Relaxed point defects in GdMo2SbO9 (C2/c)

Each is one defect in a periodic cell, named by the atoms that it adds and removes. Nearby atoms may have rearranged, and its site needn't be the most stable one. Unless it was free, the lattice is the bulk crystal's, which may come from another functional.

One O vacancy (Gd8Mo16O71Sb8, net moment 56 μB), relaxed in r2SCAN:
103
Lattice="-0.5073 7.1207 -8.9659 -0.5073 -7.1207 -8.9659 -14.0009 0 -17.9068" pbc="T T T"
Sb -13.053 0.249 -31.692
O -14.411 -1.243 -30.643
O -11.867 -0.79 -30.468
O -14.376 3.536 -29.56
Gd -12.992 -2.418 -29.114
O -14.148 -0.987 -27.608
O -13.036 -4.136 -27.524
O -11.574 -1.404 -27.498
Mo -9.8 -1.519 -27.141
O -12.689 4.74 -26.814
Sb -12.996 -0.147 -26.155
O -9.633 -0.227 -25.99
O -13.75 -5.738 -25.211
Mo -12.476 4.425 -25.111
O -11.772 -3.551 -24.79
O -10.915 3.716 -24.822
Gd -9.511 1.777 -24.653
O -13.7 3.276 -24.6
Mo -13.046 -2.48 -24.259
O -12.57 6.006 -24.196
O -11.712 1.184 -23.859
O -9.328 -0.238 -23.326
O -9.531 -3.037 -22.927
Sb -6.044 0.259 -22.695
O -12.772 -1.893 -22.643
Mo -12.828 1.587 -22.551
O -9.167 2.31 -22.342
Mo -9.158 -1.5 -22.151
O -12.452 3.179 -21.905
O -7.404 -1.291 -21.708
O -4.872 -0.815 -21.49
O -12.634 0.421 -21.28
O -10.279 -1.188 -20.82
Mo -8.94 2.682 -20.65
O -9.46 -5.971 -20.632
O -7.379 3.399 -20.387
O -8.314 -3.279 -20.176
Gd -12.481 -1.71 -20.154
O -10.175 3.822 -20.154
Gd -5.998 -2.448 -20.15
O -11.108 -3.688 -19.989
Mo -9.559 -4.419 -19.688
O -9.023 1.133 -19.691
O -8.221 5.909 -19.548
O -7.129 -0.807 -18.803
O -12.365 0.156 -18.663
O -4.583 -1.299 -18.591
O -6.044 -4.045 -18.467
Sb -9.019 -0.203 -18.218
Mo -2.825 -1.477 -18.147
O -9.356 -4.775 -17.99
O -5.739 4.843 -17.845
Sb -5.944 0.252 -17.594
Mo -12.156 1.536 -17.636
O -8.869 4.088 -17.38
O -10.395 1.382 -17.22
O -2.633 -0.149 -17.044
O -7.846 0.857 -17.008
O -6.776 -5.859 -16.34
Mo -5.47 4.494 -16.158
O -5.949 -1.094 -16.125
O -3.901 3.785 -15.925
O -4.807 -3.805 -15.712
Gd -2.501 1.84 -15.693
Gd -8.978 2.506 -15.673
O -6.683 3.35 -15.609
O -7.6 -3.372 -15.467
Mo -6.036 -2.663 -15.2
O -5.529 6.049 -15.215
O -4.713 1.287 -15.043
O -2.328 -0.201 -14.382
O -10.135 0.855 -14.356
O -7.586 1.34 -14.125
O -2.51 -3.008 -14.019
Mo -5.828 1.547 -13.694
O -5.805 -2.317 -13.505
O -2.249 2.322 -13.384
Mo -2.154 -1.478 -13.221
Sb -8.957 -0.201 -13.134
O -5.466 3.06 -12.867
O -5.635 0.248 -12.563
O -3.282 -1.185 -11.895
Mo -1.903 2.702 -11.714
O -2.502 -6.001 -11.605
O -1.291 -3.308 -11.311
Gd -5.49 -1.744 -11.206
O -3.16 3.77 -11.125
O -4.076 -3.674 -10.952
Mo -2.518 -4.41 -10.719
O -1.77 1.183 -10.705
O -1.209 5.884 -10.534
O -5.347 0.27 -9.875
Sb -2.018 -0.236 -9.291
O -2.234 -4.709 -9.022
Mo -5.152 1.547 -8.715
O -3.386 1.365 -8.314
O -1.949 4.141 -8.343
O -0.931 0.63 -7.872
Gd -1.989 2.449 -6.704
O -0.617 -3.18 -6.548
O -3.127 0.855 -5.339
O -0.58 1.335 -5.085
Sb -1.952 -0.21 -4.128
